Relaxed crystal structures

BeSiSb2 (I-42d), relaxed in HSEsol:
{"group": "I-42d", "cell": {"a": 5.756, "c": 11.511}, "sites": [["Be", "4a", 0, 0, 0], ["Si", "4b", 0, 0, 0.5], ["Sb", "8d", 0.2284, 0.25, 0.125]]}

Sr2Si (Pnma), relaxed in HSEsol:
{"group": "Pnma", "cell": {"a": 8.017, "b": 5.098, "c": 9.492}, "sites": [["Sr", "4c", 0.0181, 0.25, 0.1754], ["Sr", "4c", 0.1522, 0.25, 0.5781], ["Si", "4c", 0.253, 0.25, 0.8983]]}

NaSmS2 (R-3m), relaxed in HSEsol:
{"group": "R-3m", "cell": {"a": 4.028, "c": 19.761}, "sites": [["Na", "3a", 0, 0, 0], ["Sm", "3b", 0, 0, 0.5], ["S", "6c", 0, 0, 0.2439]]}

ZnBeO2 (I-42d), relaxed in HSEsol:
{"group": "I-42d", "cell": {"a": 4.223, "c": 7.877}, "sites": [["Zn", "4a", 0, 0, 0], ["Be", "4b", 0, 0, 0.5], ["O", "8d", 0.3112, 0.25, 0.125]]}

ZnBeO2 (Pna21), relaxed in HSEsol:
{"group": "Pna2_1", "cell": {"a": 5.02, "b": 5.92, "c": 4.745}, "sites": [["Zn", "4a", 0.0913, 0.6227, 0.989], ["Be", "4a", 0.0711, 0.1253, -0.0076], ["O", "4a", 0.051, 0.0965, 0.3357], ["O", "4a", 0.1102, 0.6529, 0.4014]]}

Ca2PdH4 (I4/mmm), relaxed in HSEsol:
{"group": "I4/mmm", "cell": {"a": 3.519, "c": 13.676}, "sites": [["Ca", "4e", 0, 0, 0.3489], ["Pd", "2a", 0, 0, 0], ["H", "4d", 0, 0.5, 0.25], ["H", "4e", 0, 0, 0.1208]]}

Ca2PdH4 (Pnma), relaxed in HSEsol:
{"group": "Pnma", "cell": {"a": 7.109, "b": 5.19, "c": 9.126}, "sites": [["Ca", "4c", 0.6533, 0.25, 0.4104], ["Ca", "4c", 0.9904, 0.25, 0.671], ["Pd", "4c", 0.2399, 0.25, 0.4153], ["H", "4c", 0.9949, 0.25, 0.4051], ["H", "4c", 0.322, 0.25, 0.5982], ["H", "8d", 0.325, 0.9699, 0.3408]]}

ZnO (P63mc), relaxed in HSEsol:
{"group": "P6_3mc", "cell": {"a": 3.215, "c": 5.168}, "sites": [["Zn", "2b", "1/3", "2/3", 0], ["O", "2b", "1/3", "2/3", 0.3803]]}

BeO (P63mc), relaxed in HSEsol:
{"group": "P6_3mc", "cell": {"a": 2.674, "c": 4.339}, "sites": [["Be", "2b", "1/3", "2/3", 0], ["O", "2b", "1/3", "2/3", 0.3778]]}
